Relaxed structures from a DFT study of these cases:
- solid Si2H6O (SMILES [SiH3]O[SiH3]); molecular crystal, 4 formula units per primitive cell
- gaseous Si2H6O (SMILES [SiH3]O[SiH3]); 4 formula units per primitive cell

They can include metastable forms, forms that only their symmetry keeps from distorting, and reference structures, such as a clean host or a free molecule. Many lattices were held, and may come from another functional.

The crystal (Si2H6O), relaxed in rev-vdW-DF2 with the lattice free:
{"group": "P2_12_12_1", "cell": {"a": 4.559, "b": 7.63, "c": 12.684}, "sites": [["H", "4a", 0.0017, 0.1503, 0.9889], ["H", "4a", 0.0477, 0.8432, 0.9378], ["H", "4a", 0.0562, 0.0126, 0.5348], ["H", "4a", 0.0998, 0.7899, 0.1593], ["H", "4a", 0.2099, 0.6029, 0.3121], ["H", "4a", 0.2177, 0.7699, 0.7098], ["O", "4a", 0.1422, 0.9337, 0.3393], ["Si", "4a", 0.038, 0.756, 0.2729], ["Si", "4a", 0.21, 0.0106, 0.9536]]}

A free molecule (6 H, 1 O and 2 Si atoms), relaxed in rev-vdW-DF2:
9
pbc="F F F"
H -2.228 -0.463 0.577
H -0.705 -1.611 2.098
H -0.786 0.827 2.051
H 1.353 1.73 -0.829
H -0.089 0.44 -2.304
H 2.11 -0.422 -1.693
O 0.3 -0.434 0.087
Si -0.886 -0.416 1.23
Si 0.931 0.351 -1.217
